Relaxed structures from a DFT study of Bi on Si's site at the 90° Shockley partial in Si (Fd-3m)

They can include metastable forms and reference structures, such as a clean host or a free molecule. Learned potentials proposed many of the starting structures, and made any amorphous part.

The defect in the dipole's cell (BiSi575, charge -1), relaxed in r2SCAN:
576
Lattice="18.8602 -18.9094 0.0129 21.0645 18.9094 -0.0214 0 0 15.3992" pbc="T T T"
Si 19.644 -16.149 0.02
Si 21.832 -15.347 0.019
Si 15.075 -12.994 0.017
Si 21.738 -12.99 0.014
Si 17.295 -12.2 0.018
Si 23.924 -12.161 0.012
Si 10.553 -9.854 0.017
Si 17.26 -9.837 0.014
Si 23.895 -9.82 0.009
Si 19.484 -9.053 0.012
Si 19.511 -6.695 0.011
Si 26.117 -6.701 0.001
Si 8.265 -5.872 0.011
Si 15.067 -5.897 0.006
Si 21.735 -5.905 0.008
Si 28.331 -5.937 0.024
Si 28.369 -3.593 0.033
Si 15.166 -3.534 0.005
Si 21.836 -3.548 0.008
Si 3.681 -2.752 0.02
Si 17.434 -2.76 0.005
Si 24.068 -2.755 0
Si 17.74 -0.414 0.013
Si 1.083 0.397 0.032
Si 19.971 0.394 -0.005
Si 20.254 2.74 0.012
Si 34.052 2.706 0.041
Si 7.346 2.793 0.001
Si 13.753 2.891 0.017
Si 22.494 3.544 0.016
Si 15.964 3.599 0.007
Si 36.252 3.552 0.018
Si 29.375 5.837 0.019
Si 16.025 5.935 0.009
Si 22.629 5.903 0.002
Si 18.236 6.706 0.003
Si 24.872 6.684 0.004
Si 31.616 6.656 0.005
Si 11.645 9.06 -0.009
Si 18.255 9.052 0.006
Si 24.9 9.052 0.002
Si 13.852 9.82 0.025
Si 20.462 9.848 -0.001
Si 27.127 9.858 0.024
Si 20.425 12.204 -0.003
Si 27.106 12.228 0.007
Si 16.023 12.93 -0.007
Si 22.633 12.997 -0.004
Si 22.538 15.356 -0.006
Si 18.105 16.129 -0.007
Si 3.35 -0.394 0.082
Si 7.635 0.431 0.072
Si 29.33 3.436 0.094
Si 13.826 12.153 0.058
Si 30.588 -2.882 0.171
Si 13.357 0.609 0.262
Si 31.133 -0.649 0.699
Si 11.143 0.617 1.254
Si 33.343 -0.619 1.676
Si 11.723 -3.423 1.806
Si 10.585 2.868 1.759
Si 18.425 -12.987 1.94
Si 25.027 -12.958 1.923
Si 13.899 -12.25 1.939
Si 20.631 -12.197 1.938
Si 13.893 -9.859 1.93
Si 20.594 -9.842 1.934
Si 27.186 -9.82 1.907
Si 16.13 -9.061 1.94
Si 29.405 -9.099 1.927
Si 9.432 -9.034 1.943
Si 22.802 -9.042 1.935
Si 29.396 -6.779 1.934
Si 16.163 -6.687 1.941
Si 22.824 -6.693 1.932
Si 9.439 -6.631 1.93
Si 18.407 -5.908 1.937
Si 25.039 -5.91 1.926
Si 11.688 -5.821 1.869
Si 25.123 -3.558 1.927
Si 18.512 -3.547 1.94
Si 33.747 -2.91 1.935
Si 20.757 -2.753 1.93
Si 14.057 -2.703 1.909
Si 21.043 -0.402 1.912
Si 27.597 -0.43 1.882
Si 23.306 0.391 1.863
Si 37.713 0.401 1.921
Si 23.623 2.737 1.916
Si 4.081 2.763 1.934
Si 16.973 2.751 1.939
Si 32.737 3.392 1.938
Si 19.195 3.544 1.937
Si 25.915 3.495 1.91
Si 6.233 3.61 1.905
Si 12.72 3.727 1.921
Si 32.726 5.806 1.925
Si 19.308 5.897 1.929
Si 25.996 5.87 1.917
Si 12.742 6.035 1.93
Si 14.959 6.733 1.934
Si 21.533 6.698 1.927
Si 8.345 6.767 1.862
Si 28.27 9.037 1.936
Si 14.959 9.061 1.945
Si 21.562 9.057 1.927
Si 17.158 9.841 1.931
Si 23.786 9.848 1.925
Si 17.12 12.184 1.931
Si 23.76 12.214 1.924
Si 19.311 12.986 1.924
Si 25.98 13.022 1.93
Si 19.213 15.337 1.918
Si 21.398 16.143 1.918
Si 21.084 18.501 1.93
Si 16.341 -16.147 1.953
Si 18.537 -15.343 1.95
Si 31.593 -6.026 2.026
Si 4.835 -3.524 1.951
Si 27.34 -2.787 1.957
Si 7.061 -2.7 1.957
Si 14.538 -0.377 2.009
Si 4.482 0.417 2.001
Si 16.753 0.397 1.961
Si 28.252 6.637 1.956
Si 31.574 -3.704 2.1
Si 6.796 -0.335 2.108
Si 30.387 2.645 2.06
Si 29.794 0.337 2.327
Si 11.241 -0.341 3.462
Si 34.252 0.333 3.688
Si 9.475 3.684 3.694
Si 26.087 -9.069 3.839
Si 12.776 -9.028 3.846
Si 12.794 -6.63 3.824
Si 24.059 -2.76 3.847
Si 10.663 -2.646 3.753
Si 24.283 -0.408 3.821
Si 36.566 -0.419 3.79
Si 1.105 0.407 3.849
Si 26.498 0.371 3.774
Si 33.989 2.702 3.833
Si 13.691 2.78 3.827
Si 22.529 3.54 3.843
Si 36.214 3.532 3.839
Si 22.639 5.902 3.846
Si 9.454 6.008 3.764
Si 24.884 6.686 3.841
Si 24.918 9.062 3.844
Si 20.416 12.194 3.849
Si 27.151 12.259 3.846
Si 22.623 12.987 3.846
Si 22.521 15.343 3.842
Si 18.107 16.143 3.841
Si 19.658 -16.144 3.872
Si 21.842 -15.34 3.872
Si 15.065 -13.011 3.859
Si 21.737 -12.99 3.863
Si 17.288 -12.214 3.862
Si 23.929 -12.193 3.858
Si 10.55 -9.866 3.862
Si 23.888 -9.85 3.855
Si 17.259 -9.85 3.859
Si 19.483 -9.062 3.858
Si 19.512 -6.703 3.857
Si 26.085 -6.742 3.85
Si 28.301 -6.041 3.854
Si 15.051 -5.871 3.863
Si 21.735 -5.906 3.855
Si 8.326 -5.798 3.863
Si 28.318 -3.733 3.863
Si 21.835 -3.553 3.851
Si 34.817 -3.618 3.886
Si 15.127 -3.497 3.87
Si 8.315 -3.383 3.854
Si 3.655 -2.757 3.865
Si 17.416 -2.746 3.866
Si 3.337 -0.399 3.872
Si 17.728 -0.4 3.922
Si 13.438 0.423 3.9
Si 19.995 0.393 3.871
Si 20.282 2.744 3.853
Si 26.984 2.697 3.873
Si 7.301 2.895 3.857
Si 15.907 3.55 3.857
Si 29.362 5.83 3.911
Si 16.002 5.901 3.858
Si 31.608 6.642 3.854
Si 18.218 6.684 3.852
Si 11.648 6.77 3.852
Si 18.243 9.034 3.852
Si 11.64 9.089 3.859
Si 13.861 9.806 3.879
Si 20.45 9.838 3.851
Si 27.154 9.866 3.853
Si 13.843 12.127 3.913
Si 16.02 12.949 3.865
Si 30.455 -2.877 4.027
Si 29.317 3.43 3.986
Si 7.709 0.606 4.124
Si 29.895 -0.624 4.532
Si 9.914 0.609 5.123
Si 27.68 -0.615 5.521
Si 10.452 2.853 5.627
Si 11.714 -3.432 5.738
Si 33.408 -0.435 5.72
Si 37.697 0.394 5.709
Si 8.36 6.748 5.714
Si 21.104 18.51 5.745
Si 16.31 -16.155 5.785
Si 18.515 -15.355 5.792
Si 18.414 -12.997 5.79
Si 25.026 -12.943 5.796
Si 13.939 -12.206 5.783
Si 20.623 -12.207 5.788
Si 20.584 -9.852 5.786
Si 13.912 -9.831 5.77
Si 27.193 -9.829 5.759
Si 22.792 -9.059 5.78
Si 29.399 -9.068 5.794
Si 9.432 -9.039 5.787
Si 16.146 -9.05 5.781
Si 16.175 -6.684 5.778
Si 22.807 -6.714 5.781
Si 29.391 -6.746 5.802
Si 9.438 -6.64 5.785
Si 31.599 -6.012 5.843
Si 18.416 -5.91 5.781
Si 25.018 -5.943 5.775
Si 11.683 -5.829 5.762
Si 18.523 -3.553 5.779
Si 25.073 -3.607 5.778
Si 4.82 -3.541 5.777
Si 27.284 -2.898 5.768
Si 20.768 -2.755 5.778
Si 33.698 -2.799 5.787
Si 7.031 -2.703 5.77
Si 14.019 -2.697 5.818
Si 21.061 -0.408 5.789
Si 4.322 0.411 5.823
Si 16.593 0.404 5.843
Si 23.293 0.402 5.769
Si 16.96 2.744 5.781
Si 23.601 2.749 5.777
Si 4.086 2.775 5.785
Si 19.192 3.537 5.77
Si 25.871 3.532 5.775
Si 32.856 3.508 5.788
Si 6.242 3.632 5.802
Si 12.666 3.581 5.755
Si 12.71 5.926 5.763
Si 19.306 5.895 5.775
Si 25.981 5.896 5.778
Si 32.784 5.883 5.773
Si 14.925 6.689 5.785
Si 21.532 6.69 5.771
Si 28.231 6.674 5.804
Si 14.942 9.029 5.802
Si 21.561 9.05 5.772
Si 28.263 9.06 5.784
Si 17.149 9.811 5.778
Si 23.786 9.838 5.769
Si 17.123 12.153 5.776
Si 23.755 12.203 5.767
Si 19.307 12.986 5.773
Si 25.972 13.007 5.764
Si 19.215 15.343 5.768
Si 21.403 16.147 5.768
Si 31.574 -3.691 5.895
Si 6.531 -0.369 5.884
Si 14.273 -0.337 5.945
Si 30.631 2.676 5.875
Si 31.219 0.365 6.175
Si 9.821 -0.368 7.31
Si 26.757 0.328 7.534
Si 10.416 -2.675 7.595
Si 24.437 -0.416 7.638
Si 34.514 0.368 7.607
Si 9.472 3.677 7.588
Si 9.446 5.999 7.641
Si 19.644 -16.149 7.719
Si 21.832 -15.347 7.72
Si 15.075 -12.993 7.712
Si 21.739 -12.99 7.714
Si 17.294 -12.2 7.716
Si 23.924 -12.162 7.712
Si 10.552 -9.855 7.714
Si 17.259 -9.837 7.712
Si 23.895 -9.821 7.708
Si 19.484 -9.053 7.71
Si 12.785 -9.047 7.696
Si 26.103 -9.04 7.685
Si 12.814 -6.665 7.674
Si 19.511 -6.695 7.71
Si 26.118 -6.701 7.699
Si 8.265 -5.872 7.707
Si 15.067 -5.897 7.705
Si 21.736 -5.905 7.707
Si 28.331 -5.937 7.722
Si 28.37 -3.593 7.728
Si 34.805 -3.637 7.687
Si 8.192 -3.5 7.697
Si 15.166 -3.534 7.704
Si 21.837 -3.548 7.708
Si 3.681 -2.752 7.719
Si 17.434 -2.76 7.703
Si 24.068 -2.755 7.7
Si 17.739 -0.414 7.71
Si 36.724 -0.414 7.666
Si 1.083 0.398 7.731
Si 19.971 0.394 7.689
Si 20.253 2.741 7.697
Si 27.018 2.687 7.659
Si 34.038 2.707 7.703
Si 7.346 2.793 7.702
Si 13.753 2.891 7.716
Si 29.321 3.442 7.711
Si 22.491 3.547 7.687
Si 15.964 3.599 7.706
Si 36.241 3.553 7.7
Si 29.37 5.839 7.715
Si 16.025 5.934 7.709
Si 22.626 5.905 7.7
Si 11.652 6.739 7.683
Si 18.236 6.705 7.702
Si 24.868 6.686 7.7
Si 31.613 6.654 7.695
Si 11.645 9.061 7.691
Si 18.255 9.052 7.705
Si 24.899 9.054 7.7
Si 13.852 9.821 7.726
Si 20.462 9.848 7.698
Si 27.125 9.861 7.697
Si 20.425 12.204 7.697
Si 27.105 12.23 7.692
Si 16.02 12.936 7.69
Si 22.634 12.997 7.694
Si 22.538 15.356 7.693
Si 18.102 16.131 7.691
Si 3.35 -0.394 7.781
Si 7.636 0.431 7.772
Si 13.825 12.154 7.759
Si 30.59 -2.877 7.853
Si 13.358 0.609 7.962
Si 31.13 -0.637 8.353
Si 11.144 0.617 8.955
Si 33.332 -0.611 9.363
Si 11.725 -3.42 9.505
Si 10.587 2.868 9.459
Si 16.328 -16.148 9.642
Si 18.528 -15.345 9.645
Si 18.422 -12.989 9.639
Si 25.027 -12.958 9.623
Si 13.904 -12.246 9.635
Si 20.629 -12.199 9.637
Si 13.896 -9.853 9.628
Si 20.592 -9.844 9.633
Si 27.186 -9.819 9.607
Si 16.132 -9.06 9.638
Si 29.404 -9.096 9.627
Si 9.435 -9.025 9.638
Si 22.8 -9.045 9.633
Si 29.395 -6.776 9.634
Si 16.164 -6.686 9.64
Si 22.822 -6.696 9.631
Si 9.441 -6.624 9.627
Si 18.406 -5.909 9.636
Si 25.037 -5.915 9.625
Si 11.69 -5.815 9.568
Si 25.12 -3.564 9.625
Si 4.837 -3.527 9.648
Si 18.509 -3.548 9.639
Si 33.743 -2.901 9.631
Si 20.752 -2.755 9.628
Si 14.058 -2.7 9.608
Si 21.035 -0.405 9.609
Si 27.591 -0.438 9.577
Si 23.295 0.388 9.556
Si 37.709 0.4 9.617
Si 30.48 2.564 9.572
Si 23.581 2.74 9.601
Si 4.08 2.763 9.634
Si 16.977 2.75 9.636
Si 32.773 3.395 9.618
Si 19.201 3.543 9.631
Si 25.847 3.504 9.564
Si 6.232 3.61 9.605
Si 12.722 3.727 9.621
Si 32.731 5.812 9.613
Si 19.308 5.897 9.628
Si 25.988 5.879 9.619
Si 12.743 6.035 9.63
Si 14.959 6.734 9.634
Si 21.531 6.699 9.625
Si 28.232 6.698 9.614
Si 8.345 6.768 9.562
Si 14.959 9.062 9.646
Si 21.563 9.058 9.625
Si 28.259 9.077 9.619
Si 17.159 9.842 9.629
Si 23.786 9.851 9.623
Si 17.12 12.185 9.627
Si 23.76 12.216 9.623
Si 19.311 12.986 9.623
Si 25.982 13.018 9.625
Si 19.211 15.337 9.616
Si 21.397 16.143 9.616
Si 21.082 18.502 9.627
Si 31.59 -6.015 9.723
Si 27.339 -2.795 9.655
Si 7.062 -2.701 9.656
Si 14.54 -0.376 9.708
Si 4.482 0.417 9.701
Si 16.755 0.398 9.661
Si 31.568 -3.691 9.794
Si 6.796 -0.335 9.807
Si 29.799 0.31 10.009
Si 11.244 -0.341 11.162
Si 34.248 0.324 11.384
Si 9.475 3.684 11.394
Si 26.087 -9.068 11.539
Si 12.797 -8.998 11.545
Si 12.805 -6.61 11.523
Si 24.032 -2.796 11.546
Si 10.664 -2.645 11.453
Si 24.229 -0.457 11.517
Si 36.565 -0.421 11.487
Si 26.436 0.28 11.469
Si 1.103 0.405 11.548
Si 33.993 2.691 11.533
Si 13.696 2.78 11.527
Si 22.518 3.545 11.544
Si 36.213 3.529 11.537
Si 22.634 5.905 11.546
Si 9.454 6.008 11.464
Si 24.877 6.694 11.541
Si 31.665 6.702 11.548
Si 24.916 9.069 11.544
Si 20.417 12.194 11.548
Si 27.15 12.266 11.546
Si 22.623 12.987 11.546
Si 22.521 15.344 11.541
Si 18.107 16.142 11.54
Si 19.651 -16.145 11.57
Si 21.837 -15.341 11.57
Si 15.061 -13.013 11.557
Si 21.735 -12.991 11.562
Si 17.285 -12.217 11.561
Si 23.928 -12.193 11.557
Si 17.255 -9.854 11.559
Si 10.575 -9.821 11.561
Si 23.887 -9.85 11.555
Si 19.478 -9.069 11.558
Si 19.504 -6.712 11.556
Si 26.085 -6.74 11.55
Si 28.302 -6.037 11.555
Si 15.06 -5.86 11.563
Si 21.724 -5.921 11.555
Si 8.327 -5.795 11.563
Si 28.321 -3.728 11.565
Si 21.814 -3.574 11.55
Si 34.817 -3.621 11.579
Si 15.132 -3.489 11.569
Si 8.317 -3.382 11.554
Si 3.656 -2.761 11.564
Si 17.418 -2.742 11.566
Si 3.336 -0.402 11.571
Si 17.73 -0.398 11.621
Si 13.441 0.423 11.6
Si 19.994 0.394 11.571
Si 26.675 2.592 11.557
Si 20.277 2.744 11.554
Si 7.301 2.895 11.557
Si 15.914 3.549 11.557
Si 16.004 5.901 11.558
Si 29.385 6.13 11.59
Si 18.219 6.684 11.552
Si 11.648 6.771 11.551
Si 18.245 9.035 11.55
Si 11.64 9.09 11.559
Si 13.859 9.812 11.578
Si 20.452 9.838 11.551
Si 27.149 9.877 11.553
Si 13.84 12.134 11.611
Si 16.02 12.948 11.562
Si 30.458 -2.865 11.729
Bi 29.27 3.448 11.737
Si 7.71 0.605 11.824
Si 29.895 -0.608 12.239
Si 9.915 0.609 12.823
Si 27.678 -0.606 13.227
Si 10.453 2.852 13.326
Si 11.716 -3.429 13.438
Si 33.438 -0.46 13.425
Si 37.695 0.392 13.409
Si 8.36 6.748 13.414
Si 21.102 18.51 13.444
Si 16.305 -16.157 13.489
Si 18.511 -15.357 13.493
Si 18.412 -12.998 13.49
Si 25.025 -12.943 13.496
Si 13.944 -12.202 13.484
Si 20.622 -12.208 13.488
Si 20.583 -9.853 13.486
Si 13.914 -9.826 13.47
Si 27.193 -9.828 13.459
Si 22.791 -9.06 13.48
Si 29.4 -9.067 13.494
Si 9.435 -9.031 13.49
Si 16.147 -9.049 13.482
Si 16.175 -6.683 13.478
Si 22.807 -6.714 13.481
Si 29.392 -6.744 13.502
Si 9.441 -6.634 13.486
Si 31.598 -6.005 13.544
Si 18.415 -5.911 13.481
Si 25.019 -5.943 13.476
Si 11.686 -5.823 13.462
Si 18.52 -3.554 13.479
Si 25.073 -3.607 13.478
Si 4.821 -3.543 13.48
Si 27.287 -2.894 13.47
Si 20.763 -2.758 13.479
Si 33.71 -2.817 13.491
Si 7.032 -2.704 13.47
Si 14.021 -2.694 13.518
Si 21.055 -0.411 13.491
Si 4.322 0.411 13.522
Si 16.596 0.404 13.544
Si 23.284 0.396 13.472
Si 16.966 2.745 13.484
Si 23.565 2.748 13.491
Si 4.084 2.775 13.483
Si 19.198 3.537 13.477
Si 25.815 3.537 13.513
Si 32.92 3.517 13.514
Si 6.241 3.632 13.5
Si 12.668 3.581 13.454
Si 12.711 5.926 13.462
Si 19.307 5.895 13.476
Si 25.98 5.9 13.471
Si 32.788 5.892 13.483
Si 14.925 6.69 13.484
Si 21.532 6.69 13.473
Si 28.22 6.723 13.534
Si 14.942 9.03 13.499
Si 21.563 9.05 13.473
Si 28.255 9.094 13.499
Si 17.15 9.811 13.476
Si 23.787 9.839 13.472
Si 17.123 12.153 13.473
Si 23.755 12.204 13.468
Si 19.307 12.985 13.472
Si 25.974 13.003 13.47
Si 19.216 15.342 13.467
Si 21.403 16.147 13.467
Si 31.574 -3.681 13.601
Si 6.531 -0.37 13.583
Si 14.276 -0.335 13.645
Si 30.784 2.596 13.813
Si 31.255 0.291 13.914
Si 9.82 -0.368 15.009
Si 26.755 0.331 15.238
Si 10.415 -2.675 15.296
Si 24.436 -0.418 15.339
Si 34.52 0.363 15.316
Si 9.471 3.676 15.286
Si 9.446 5.999 15.34
Si 12.785 -9.047 15.397
Si 26.103 -9.04 15.385
Si 12.814 -6.664 15.374
Si 34.812 -3.647 15.393
Si 8.192 -3.501 15.398
Si 36.729 -0.415 15.37
Si 27.024 2.689 15.361
Si 11.652 6.738 15.382
